Relaxed structures from a DFT study of In on W's site at the coherent twin boundary on (112) in W (Im-3m)

They can include metastable forms and reference structures, such as a clean host or a free molecule. Learned potentials proposed many of the starting structures, and made any amorphous part.

A guest at one site (InW167), relaxed in r2SCAN with the slip held:
168
Lattice="0 -8.9631 0 8.2331 4.4815 0 0 0 36.4246" pbc="T T T"
W 0.912 -6.722 1.202
W 3.659 -6.722 1.204
W 0.913 -2.241 1.203
W 3.656 -2.241 1.203
W 6.402 -2.241 1.203
W 6.402 2.241 1.205
W 0.002 -4.481 2.498
W 2.748 -4.482 2.495
W 5.491 -4.479 2.495
W 0.002 -0.001 2.498
W 2.748 0.001 2.495
W 5.491 -0.002 2.495
W 1.837 -6.722 3.787
W 1.834 -2.241 3.794
W 4.578 -2.241 3.793
W 7.32 -2.241 3.783
W 4.578 2.241 3.801
W 7.32 2.241 3.79
W 0.924 -4.474 5.069
W 3.674 -4.486 5.073
W 6.413 -4.483 5.082
W 0.924 -0.007 5.069
W 3.674 0.004 5.073
W 6.413 0.001 5.082
W 8.232 -2.241 6.332
W 2.737 -6.722 6.379
W 2.746 -2.241 6.376
W 5.479 -2.241 6.378
W 5.502 2.241 6.383
W 8.227 2.241 6.38
W 4.582 -4.488 7.645
W 1.855 -4.447 7.633
W 1.855 -0.035 7.633
W 4.582 0.006 7.645
W 7.327 -4.468 7.659
W 7.327 -0.013 7.659
In 0.848 -6.722 9.022
W 3.719 -6.722 9.022
W 0.9 -2.241 9.022
W 3.652 -2.241 9.022
W 6.272 -2.241 9.022
W 6.409 2.241 9.022
W 4.582 -4.488 10.4
W 7.327 -4.468 10.386
W 1.855 -4.447 10.412
W 1.855 -0.035 10.412
W 4.582 0.006 10.4
W 7.327 -0.013 10.386
W 2.737 -6.722 11.665
W 2.746 -2.241 11.668
W 5.479 -2.241 11.666
W 8.232 -2.241 11.713
W 5.502 2.241 11.661
W 8.227 2.241 11.665
W 0.924 -4.474 12.976
W 3.674 -4.486 12.972
W 6.413 -4.483 12.963
W 0.924 -0.007 12.976
W 3.674 0.004 12.972
W 6.413 0.001 12.963
W 4.578 2.241 14.244
W 1.837 -6.722 14.257
W 1.834 -2.241 14.251
W 4.578 -2.241 14.252
W 7.32 -2.241 14.262
W 7.32 2.241 14.255
W 0.002 -4.481 15.547
W 2.748 -4.482 15.549
W 5.491 -4.479 15.55
W 0.002 -0.001 15.547
W 2.748 0.001 15.549
W 5.491 -0.002 15.55
W 0.912 -6.722 16.843
W 3.659 -6.722 16.841
W 0.913 -2.241 16.841
W 3.656 -2.241 16.841
W 6.402 -2.241 16.842
W 6.402 2.241 16.839
W 1.827 -4.482 18.135
W 4.571 -4.482 18.136
W 7.315 -4.482 18.137
W 1.827 0 18.135
W 4.571 0 18.136
W 7.315 0.001 18.137
W 2.74 -6.722 19.429
W 2.739 -2.241 19.43
W 5.484 -2.241 19.429
W 8.229 -2.241 19.429
W 5.484 2.241 19.431
W 8.229 2.241 19.429
W 0.909 -4.482 20.724
W 3.653 -4.482 20.724
W 6.398 -4.482 20.724
W 0.909 0 20.724
W 3.653 0 20.724
W 6.398 0.001 20.724
W 1.821 -6.722 22.019
W 1.822 -2.241 22.019
W 4.567 -2.241 22.018
W 7.31 -2.241 22.019
W 4.566 2.241 22.018
W 7.31 2.241 22.019
W 2.734 -4.482 23.304
W 5.478 -4.482 23.304
W 8.223 -4.481 23.305
W 2.734 0 23.304
W 5.478 0 23.304
W 8.223 0 23.305
W 0.919 -6.722 24.604
W 3.662 -6.722 24.604
W 0.918 -2.241 24.603
W 3.663 -2.241 24.604
W 6.407 -2.241 24.604
W 6.407 2.241 24.603
W 1.829 -4.481 25.866
W 4.574 -4.482 25.865
W 7.318 -4.482 25.866
W 1.829 0 25.866
W 4.574 0 25.865
W 7.318 0 25.866
W 0.025 -6.722 27.235
W 2.771 -6.722 27.235
W 0.026 -2.241 27.235
W 2.771 -2.241 27.235
W 5.515 -2.241 27.235
W 5.514 2.241 27.235
W 1.829 -4.481 28.603
W 4.574 -4.482 28.604
W 7.318 -4.482 28.604
W 1.829 0 28.603
W 4.574 0 28.604
W 7.318 0 28.604
W 0.919 -6.722 29.866
W 3.662 -6.722 29.865
W 0.918 -2.241 29.867
W 3.663 -2.241 29.866
W 6.407 -2.241 29.866
W 6.407 2.241 29.866
W 2.734 -4.482 31.165
W 5.478 -4.482 31.165
W 8.223 -4.481 31.164
W 2.734 0 31.165
W 5.478 0 31.165
W 8.223 0 31.164
W 1.821 -6.722 32.45
W 1.822 -2.241 32.45
W 4.567 -2.241 32.451
W 7.31 -2.241 32.45
W 4.566 2.241 32.451
W 7.31 2.241 32.451
W 0.909 -4.482 33.745
W 3.653 -4.482 33.746
W 6.398 -4.482 33.745
W 0.909 0 33.745
W 3.653 0 33.746
W 6.398 0.001 33.745
W 2.74 -6.722 35.04
W 2.739 -2.241 35.04
W 5.484 -2.241 35.04
W 8.229 -2.241 35.04
W 5.484 2.241 35.039
W 8.229 2.241 35.04
W 1.827 -4.482 36.334
W 4.571 -4.482 36.333
W 7.315 -4.482 36.332
W 1.827 0 36.334
W 4.571 0 36.333
W 7.315 0.001 36.332

A guest at one site (InW167), relaxed in r2SCAN with the slip held:
168
Lattice="0 -8.9631 0 8.2331 4.4815 0 0 0 36.4246" pbc="T T T"
W 0.913 -6.721 1.204
W 3.659 -6.724 1.203
W 0.913 -2.242 1.204
W 3.659 -2.239 1.203
W 6.404 -2.243 1.203
W 6.404 2.243 1.203
W 0 -4.482 2.495
W 2.748 -4.482 2.499
W 5.492 -4.482 2.498
W 0.003 0 2.494
W 2.749 0 2.491
W 5.485 0 2.508
W 1.838 -6.714 3.787
W 1.838 -2.249 3.787
W 4.59 -2.233 3.788
W 7.323 -2.236 3.791
W 4.59 2.233 3.788
W 7.323 2.236 3.791
W 0.907 0 5.035
W 0.919 -4.482 5.079
W 3.681 -4.482 5.071
W 6.407 -4.482 5.08
W 3.657 0 5.108
W 6.44 0 5.085
W 0.015 -6.749 6.4
W 2.775 -6.675 6.357
W 2.775 -2.289 6.357
W 0.015 -2.214 6.4
W 5.501 -2.239 6.376
W 5.501 2.239 6.376
W 1.848 -4.482 7.636
W 4.687 0 7.647
W 4.598 -4.482 7.662
W 7.258 -4.482 7.657
In 1.869 0 7.674
W 7.354 0 7.653
W 3.652 -6.729 9.009
W 3.652 -2.234 9.009
W 6.389 -2.237 9.043
W 6.389 2.237 9.043
W 0.875 -6.674 9.062
W 0.875 -2.289 9.062
W 1.822 -4.482 10.393
W 4.565 -4.482 10.389
W 7.319 -4.482 10.409
W 1.82 0 10.42
W 4.568 0 10.397
W 7.307 0 10.407
W 2.74 -6.719 11.672
W 2.74 -2.244 11.672
W 5.48 -2.241 11.666
W 8.222 -2.237 11.667
W 5.48 2.241 11.666
W 8.222 2.237 11.667
W 0.918 -4.482 12.964
W 3.659 -4.482 12.957
W 6.404 -4.482 12.964
W 0.918 0 12.96
W 3.663 0 12.961
W 6.404 0 12.967
W 1.833 -6.722 14.251
W 1.833 -2.241 14.251
W 4.577 -2.241 14.251
W 7.321 -2.242 14.251
W 4.577 2.241 14.251
W 7.321 2.242 14.251
W 0.001 -4.482 15.547
W 2.745 -4.482 15.543
W 5.488 -4.482 15.544
W 0.001 0 15.548
W 2.744 0 15.545
W 5.49 0 15.545
W 0.915 -6.722 16.84
W 3.66 -6.723 16.839
W 0.915 -2.241 16.84
W 3.66 -2.24 16.839
W 6.404 -2.24 16.841
W 6.404 2.24 16.841
W 1.831 -4.482 18.134
W 4.575 -4.482 18.133
W 7.319 -4.482 18.132
W 1.832 0 18.134
W 4.575 0 18.134
W 7.319 0 18.133
W 0.001 -6.722 19.427
W 2.746 -6.722 19.427
W 0.001 -2.241 19.427
W 2.746 -2.241 19.427
W 5.49 -2.241 19.428
W 5.49 2.241 19.428
W 0.915 -4.482 20.721
W 3.659 -4.482 20.722
W 6.404 -4.482 20.722
W 0.915 0 20.722
W 3.66 0 20.722
W 6.404 0 20.722
W 1.828 -6.722 22.017
W 1.828 -2.241 22.017
W 4.572 -2.241 22.017
W 7.317 -2.241 22.017
W 4.572 2.241 22.017
W 7.317 2.241 22.017
W 2.74 -4.482 23.302
W 5.485 -4.482 23.302
W 8.23 -4.482 23.303
W 2.74 0 23.303
W 5.485 0 23.303
W 8.229 0 23.303
W 0.923 -6.722 24.602
W 3.668 -6.723 24.602
W 0.923 -2.241 24.602
W 3.668 -2.24 24.602
W 6.412 -2.24 24.602
W 6.412 2.24 24.602
W 1.834 -4.482 25.865
W 4.578 -4.482 25.865
W 7.321 -4.482 25.864
W 1.833 0 25.865
W 4.577 0 25.865
W 7.322 0 25.866
W 0.02 -6.723 27.233
W 2.764 -6.722 27.233
W 0.02 -2.24 27.233
W 2.764 -2.241 27.233
W 5.51 -2.24 27.234
W 5.51 2.24 27.234
W 1.819 -4.482 28.604
W 4.564 -4.482 28.602
W 7.31 -4.482 28.602
W 1.819 0 28.604
W 4.565 0 28.602
W 7.309 0 28.604
W 0.911 -6.722 29.865
W 3.655 -6.722 29.865
W 0.911 -2.241 29.865
W 3.655 -2.241 29.865
W 6.399 -2.24 29.865
W 6.399 2.24 29.865
W 2.727 -4.482 31.164
W 5.472 -4.482 31.164
W 8.216 -4.482 31.165
W 2.728 0 31.165
W 5.471 0 31.164
W 8.216 0 31.165
W 1.816 -6.722 32.449
W 1.816 -2.241 32.449
W 7.305 -2.24 32.45
W 7.305 2.24 32.45
W 4.561 -2.241 32.451
W 4.561 2.241 32.451
W 0.904 -4.482 33.746
W 3.648 -4.482 33.745
W 6.393 -4.482 33.747
W 0.905 0 33.745
W 3.648 0 33.746
W 6.393 0 33.745
W 2.737 -6.723 35.041
W 2.737 -2.24 35.041
W 5.481 -2.241 35.039
W 8.226 -2.24 35.038
W 5.481 2.241 35.039
W 8.226 2.24 35.038
W 1.825 -4.482 36.333
W 4.568 -4.482 36.335
W 7.313 -4.482 36.332
W 1.824 0 36.336
W 4.571 0 36.335
W 7.311 0 36.336

A guest at one site (InW167), relaxed in r2SCAN with the slip held:
168
Lattice="0 -8.9631 0 8.2331 4.4815 0 0 0 36.4246" pbc="T T T"
W 0.921 -6.722 1.193
W 3.657 -6.722 1.208
W 0.918 -2.241 1.203
W 3.662 -2.241 1.204
W 6.406 -2.241 1.202
W 6.404 2.241 1.201
W 0.006 -4.473 2.489
W 2.756 -4.488 2.489
W 5.487 -4.487 2.493
W 0.006 -0.008 2.489
W 2.756 0.006 2.489
W 5.487 0.006 2.493
W 7.305 -2.241 3.735
W 1.825 -6.722 3.808
W 1.841 -2.241 3.787
W 4.568 -2.241 3.794
W 4.596 2.241 3.798
W 7.31 2.241 3.79
W 3.668 -4.483 5.077
W 6.419 -4.463 5.098
W 0.94 -4.429 5.052
W 0.94 -0.053 5.052
W 3.668 0.001 5.077
W 6.419 -0.018 5.098
W 2.805 -6.722 6.373
W 2.731 -2.241 6.399
W 5.414 -2.241 6.389
In 8.231 -2.241 6.401
W 5.48 2.241 6.386
W 8.22 2.241 6.383
W 1.807 -4.499 7.637
W 1.807 0.017 7.637
W 4.561 -4.482 7.664
W 7.279 -4.535 7.697
W 4.561 0 7.664
W 7.279 0.053 7.697
W 3.649 -6.722 9.035
W 0.909 -2.241 9.035
W 3.627 -2.241 9.026
W 6.373 -2.241 9.027
W 6.384 2.241 9.032
W 0.929 -6.722 9.072
W 1.847 -4.482 10.397
W 4.587 -4.483 10.402
W 7.335 -4.48 10.413
W 1.847 0 10.397
W 4.587 0.001 10.402
W 7.335 -0.001 10.413
W 0.003 -6.722 11.67
W 2.749 -6.722 11.67
W 0.003 -2.241 11.66
W 2.747 -2.241 11.667
W 5.495 -2.241 11.657
W 5.492 2.241 11.672
W 0.931 -4.482 12.966
W 3.674 -4.479 12.963
W 6.418 -4.48 12.965
W 0.931 0 12.966
W 3.674 -0.002 12.963
W 6.418 -0.001 12.965
W 1.838 -2.241 14.25
W 1.838 -6.722 14.251
W 4.582 -2.241 14.25
W 7.327 -2.241 14.251
W 4.582 2.241 14.253
W 7.328 2.241 14.251
W 0.004 -4.481 15.547
W 2.75 -4.481 15.546
W 5.493 -4.482 15.546
W 0.004 0 15.547
W 2.75 -0.001 15.546
W 5.493 0 15.546
W 0.916 -6.722 16.839
W 3.66 -6.722 16.84
W 0.916 -2.241 16.84
W 3.66 -2.241 16.839
W 6.404 -2.241 16.84
W 6.404 2.241 16.84
W 1.828 -4.482 18.134
W 4.573 -4.482 18.134
W 7.316 -4.481 18.133
W 1.828 0 18.134
W 4.573 0 18.134
W 7.316 0 18.133
W 2.74 -6.722 19.427
W 2.74 -2.241 19.428
W 5.484 -2.241 19.428
W 8.229 -2.241 19.428
W 5.485 2.241 19.427
W 8.229 2.241 19.428
W 0.908 -4.482 20.721
W 3.652 -4.482 20.722
W 6.397 -4.482 20.722
W 0.908 0 20.721
W 3.652 0 20.722
W 6.397 0 20.722
W 1.819 -6.722 22.016
W 1.82 -2.241 22.016
W 4.564 -2.241 22.016
W 7.308 -2.241 22.017
W 4.564 2.241 22.016
W 7.308 2.241 22.017
W 2.73 -4.481 23.302
W 5.475 -4.481 23.302
W 8.219 -4.482 23.302
W 2.73 0 23.302
W 5.475 0 23.302
W 8.219 0 23.302
W 0.912 -6.722 24.601
W 3.657 -6.722 24.601
W 0.912 -2.241 24.601
W 3.657 -2.241 24.601
W 6.401 -2.241 24.601
W 6.401 2.241 24.602
W 1.821 -4.481 25.864
W 4.565 -4.482 25.864
W 7.309 -4.481 25.864
W 1.821 0 25.864
W 4.565 0 25.864
W 7.309 0 25.864
W 0.013 -6.722 27.232
W 2.758 -6.722 27.233
W 0.014 -2.241 27.234
W 2.758 -2.241 27.233
W 5.503 -2.241 27.234
W 5.503 2.241 27.234
W 1.829 -4.482 28.601
W 4.574 -4.482 28.601
W 7.318 -4.482 28.602
W 1.829 0 28.601
W 4.574 0 28.601
W 7.318 0 28.602
W 0.921 -6.722 29.865
W 3.664 -6.722 29.865
W 0.921 -2.241 29.864
W 3.665 -2.241 29.865
W 6.409 -2.241 29.864
W 6.409 2.241 29.865
W 2.74 -4.481 31.163
W 5.484 -4.482 31.163
W 8.228 -4.482 31.162
W 2.74 0 31.163
W 5.484 0.001 31.163
W 8.228 0.001 31.162
W 1.827 -6.722 32.449
W 1.827 -2.241 32.449
W 7.317 -2.241 32.448
W 4.573 2.241 32.449
W 7.317 2.241 32.45
W 4.573 -2.241 32.45
W 0.917 -4.482 33.744
W 3.661 -4.482 33.744
W 6.406 -4.483 33.742
W 0.917 0.001 33.744
W 3.661 0 33.744
W 6.406 0.001 33.742
W 0.001 -6.722 35.041
W 2.751 -6.722 35.04
W 0.004 -2.241 35.039
W 2.747 -2.241 35.039
W 5.492 -2.241 35.037
W 5.491 2.241 35.04
W 1.835 -4.483 36.332
W 4.581 -4.478 36.331
W 7.322 -4.482 36.333
W 1.835 0.001 36.332
W 4.581 -0.003 36.331
W 7.322 0.001 36.333

A guest at one site (InW167), relaxed in r2SCAN with the slip held:
168
Lattice="0 -8.9631 0 8.2331 4.4815 0 0 0 36.4246" pbc="T T T"
In 0.917 -6.722 1.213
W 3.727 -6.722 1.209
W 0.917 -2.241 1.212
W 3.665 -2.241 1.219
W 6.341 -2.241 1.214
W 6.399 2.241 1.203
W 2.738 -4.499 2.501
W 5.491 -4.482 2.517
W 2.738 0.017 2.501
W 5.491 0 2.517
W 8.213 0.056 2.537
W 8.213 4.426 2.537
W 1.847 -2.241 3.813
W 4.562 -2.241 3.805
W 7.337 -2.241 3.794
W 4.59 2.241 3.814
W 7.319 2.241 3.815
W 1.854 -6.722 3.867
W 0.923 -4.474 5.104
W 3.673 -4.475 5.102
W 6.406 -4.476 5.104
W 0.923 -0.007 5.104
W 3.673 -0.006 5.102
W 6.406 -0.006 5.104
W 2.741 -6.722 6.402
W 2.744 -2.241 6.397
W 5.493 -2.241 6.388
W 8.225 -2.241 6.406
W 5.486 2.241 6.393
W 8.23 2.241 6.395
W 1.832 -4.48 7.66
W 4.574 -4.483 7.66
W 7.319 -4.481 7.663
W 1.832 -0.002 7.66
W 4.574 0.002 7.66
W 7.319 0 7.663
W 0.901 -6.722 9.03
W 3.647 -6.722 9.026
W 0.902 -2.241 9.031
W 3.646 -2.241 9.028
W 6.389 -2.241 9.028
W 6.392 2.241 9.029
W 1.836 -4.481 10.4
W 4.581 -4.481 10.4
W 7.325 -4.48 10.4
W 1.836 -0.001 10.4
W 4.581 0 10.4
W 7.325 -0.001 10.4
W -0.001 -6.722 11.663
W 2.744 -6.722 11.661
W 2.744 -2.241 11.662
W 5.487 -2.241 11.661
W 5.488 2.241 11.66
W 8.232 2.241 11.661
W 0.926 -4.482 12.96
W 3.67 -4.482 12.961
W 6.415 -4.481 12.961
W 0.926 0 12.96
W 3.67 0 12.961
W 6.415 0 12.961
W 1.837 -6.722 14.246
W 1.836 -2.241 14.247
W 4.581 -2.241 14.246
W 7.325 -2.241 14.246
W 4.581 2.241 14.246
W 7.325 2.241 14.246
W 0.004 -4.482 15.542
W 2.748 -4.481 15.542
W 5.492 -4.481 15.542
W 0.004 0 15.542
W 2.748 0 15.542
W 5.492 0 15.542
W 0.916 -6.722 16.835
W 3.66 -6.722 16.835
W 0.916 -2.241 16.835
W 3.66 -2.241 16.836
W 6.405 -2.241 16.835
W 6.405 2.241 16.835
W 1.83 -4.482 18.129
W 4.574 -4.482 18.129
W 7.319 -4.481 18.129
W 1.83 0 18.129
W 4.574 0 18.129
W 7.319 0 18.129
W 2.743 -6.722 19.423
W 2.743 -2.241 19.423
W 5.487 -2.241 19.423
W 8.232 -2.241 19.423
W 5.487 2.241 19.423
W 8.232 2.241 19.423
W 0.911 -4.481 20.717
W 3.655 -4.481 20.717
W 6.4 -4.482 20.717
W 0.911 0 20.717
W 3.655 0 20.717
W 6.4 0 20.717
W 1.823 -6.722 22.012
W 1.823 -2.241 22.012
W 4.567 -2.241 22.012
W 7.311 -2.241 22.012
W 4.567 2.241 22.012
W 7.311 2.241 22.012
W 2.733 -4.482 23.297
W 5.478 -4.482 23.297
W 8.222 -4.481 23.297
W 2.733 0 23.297
W 5.478 0 23.297
W 8.222 0 23.297
W 0.915 -6.722 24.597
W 3.66 -6.722 24.596
W 0.915 -2.241 24.597
W 3.66 -2.241 24.596
W 6.405 -2.241 24.597
W 6.404 2.241 24.596
W 1.823 -4.482 25.859
W 4.568 -4.482 25.858
W 7.312 -4.482 25.859
W 1.823 0 25.859
W 4.568 0 25.858
W 7.312 0 25.859
W 0.014 -6.722 27.23
W 2.757 -6.722 27.228
W 0.013 -2.241 27.229
W 2.757 -2.241 27.229
W 5.503 -2.241 27.23
W 5.501 2.241 27.228
W 1.825 -4.481 28.599
W 4.569 -4.482 28.596
W 7.315 -4.483 28.596
W 1.825 0 28.599
W 4.569 0 28.596
W 7.315 0.002 28.596
W 0.915 -6.722 29.862
W 3.663 -6.722 29.862
W 0.917 -2.241 29.862
W 3.66 -2.241 29.861
W 6.404 -2.241 29.86
W 6.404 2.241 29.864
W 2.737 -4.483 31.159
W 5.482 -4.479 31.159
W 8.225 -4.482 31.161
W 2.737 0.001 31.159
W 5.482 -0.003 31.159
W 8.225 0.001 31.161
W 1.827 -6.722 32.439
W 1.825 -2.241 32.449
W 4.567 -2.241 32.45
W 7.312 -2.241 32.444
W 7.31 2.241 32.447
W 4.562 2.241 32.455
W 0.914 -4.474 33.737
W 3.663 -4.487 33.737
W 6.396 -4.488 33.739
W 0.914 -0.008 33.737
W 3.663 0.006 33.737
W 6.396 0.007 33.739
W 2.748 -2.241 35.035
W 5.477 -2.241 35.036
W 8.214 -2.241 34.983
W 5.507 2.241 35.044
W 8.221 2.241 35.036
W 2.731 -6.722 35.058
W 4.576 -4.481 36.33
W 7.33 -4.464 36.348
W 1.853 -4.427 36.309
W 1.853 -0.055 36.309
W 4.576 0 36.33
W 7.33 -0.018 36.348

A guest at one site (InW167), relaxed in r2SCAN with the slip held:
168
Lattice="0 -8.9631 0 8.2331 4.4815 0 0 0 36.4246" pbc="T T T"
W 0.892 -6.667 1.243
W 3.649 -6.74 1.205
W 0.892 -2.296 1.243
W 3.649 -2.223 1.205
W 6.403 -2.24 1.221
W 6.403 2.24 1.221
W 2.759 -4.482 2.516
W 5.474 -4.482 2.509
W 0.015 0 2.495
W 5.502 0 2.516
W 8.232 0 2.518
W 2.764 0 2.57
W 1.834 -6.715 3.817
W 1.834 -2.248 3.817
W 4.584 -2.246 3.814
W 7.317 -2.246 3.817
W 4.584 2.246 3.814
W 7.317 2.246 3.817
W 0.923 -4.482 5.095
W 3.67 -4.482 5.098
W 6.419 -4.482 5.09
W 0.919 0 5.104
W 3.673 0 5.099
W 6.414 0 5.094
W 2.741 -6.722 6.396
W 2.741 -2.241 6.396
W 5.484 -2.239 6.399
W 8.228 -2.242 6.398
W 5.484 2.239 6.399
W 8.228 2.242 6.398
W 1.834 -4.482 7.66
W 4.579 -4.482 7.657
W 7.32 -4.482 7.66
W 1.836 0 7.654
W 4.577 0 7.662
W 7.323 0 7.66
W 0.903 -6.723 9.029
W 3.647 -6.721 9.031
W 0.903 -2.24 9.029
W 3.647 -2.242 9.031
W 6.391 -2.24 9.029
W 6.391 2.24 9.029
W 1.838 -4.482 10.399
W 4.582 -4.482 10.398
W 7.326 -4.482 10.399
W 1.838 0 10.398
W 4.583 0 10.399
W 7.327 0 10.398
W 0.001 -6.722 11.661
W 2.745 -6.723 11.661
W 0.001 -2.241 11.661
W 2.745 -2.24 11.661
W 5.49 -2.241 11.662
W 5.49 2.241 11.662
W 0.927 -4.482 12.961
W 3.671 -4.482 12.961
W 6.416 -4.482 12.96
W 0.927 0 12.96
W 3.672 0 12.96
W 6.416 0 12.961
W 1.837 -6.722 14.246
W 1.837 -2.241 14.246
W 4.582 -2.241 14.246
W 7.326 -2.241 14.246
W 4.582 2.241 14.246
W 7.326 2.241 14.246
W 0.005 -4.482 15.541
W 2.749 -4.482 15.541
W 5.493 -4.482 15.541
W 0.005 0 15.541
W 2.749 0 15.541
W 5.493 0 15.541
W 0.917 -6.722 16.835
W 3.661 -6.722 16.835
W 0.917 -2.241 16.835
W 3.661 -2.241 16.835
W 6.405 -2.241 16.835
W 6.405 2.241 16.835
W 1.83 -4.482 18.128
W 4.574 -4.482 18.128
W 7.318 -4.482 18.129
W 1.83 0 18.128
W 4.574 0 18.128
W 7.318 0 18.129
W 2.743 -6.722 19.422
W 2.743 -2.241 19.422
W 5.487 -2.241 19.422
W 8.231 -2.241 19.422
W 5.487 2.241 19.422
W 8.231 2.241 19.422
W 0.91 -4.482 20.716
W 3.654 -4.482 20.716
W 6.399 -4.482 20.716
W 0.91 0 20.716
W 3.655 0 20.716
W 6.399 0 20.716
W 1.822 -6.722 22.011
W 1.822 -2.241 22.011
W 4.566 -2.241 22.011
W 7.31 -2.241 22.011
W 4.566 2.241 22.011
W 7.31 2.241 22.011
W 2.732 -4.482 23.296
W 5.476 -4.482 23.296
W 8.221 -4.482 23.297
W 2.732 0 23.297
W 5.476 0 23.297
W 8.221 0 23.296
W 0.914 -6.723 24.596
W 3.659 -6.722 24.596
W 0.914 -2.24 24.596
W 3.659 -2.241 24.596
W 6.403 -2.24 24.595
W 6.403 2.24 24.595
W 1.821 -4.482 25.858
W 4.565 -4.482 25.859
W 7.309 -4.482 25.858
W 1.821 0 25.859
W 4.566 0 25.858
W 7.31 0 25.859
W 0.012 -6.721 27.226
W 2.756 -6.723 27.228
W 0.012 -2.242 27.226
W 2.756 -2.24 27.228
W 5.501 -2.241 27.227
W 5.501 2.241 27.227
W 1.825 -4.482 28.597
W 4.569 -4.482 28.597
W 7.316 -4.482 28.595
W 1.823 0 28.603
W 4.572 0 28.597
W 7.314 0 28.6
W 0.919 -6.722 29.861
W 3.664 -6.723 29.859
W 0.919 -2.241 29.861
W 3.664 -2.24 29.859
W 6.408 -2.242 29.858
W 6.408 2.242 29.858
W 2.736 -4.482 31.162
W 5.479 -4.482 31.163
W 8.22 -4.482 31.158
W 2.74 0 31.153
W 5.473 0 31.167
W 8.222 0 31.159
W 1.826 -6.715 32.44
W 1.826 -2.248 32.44
W 4.575 -2.236 32.44
W 7.308 -2.235 32.443
W 4.575 2.236 32.44
W 7.308 2.235 32.443
W 0.901 -4.482 33.741
W 3.661 -4.482 33.739
W 6.39 -4.482 33.741
W 0.895 0 33.687
W 6.418 0 33.748
W 3.644 0 33.762
W 2.768 -6.667 35.014
W 2.768 -2.296 35.014
W 5.49 -2.241 35.036
W 5.49 2.241 35.036
W 0.01 -6.74 35.052
W 0.01 -2.223 35.052
W 1.83 -4.482 36.341
W 4.578 -4.482 36.348
W 7.253 -4.482 36.344
In 1.83 0 36.341
W 4.639 0 36.338
W 7.314 0 36.334
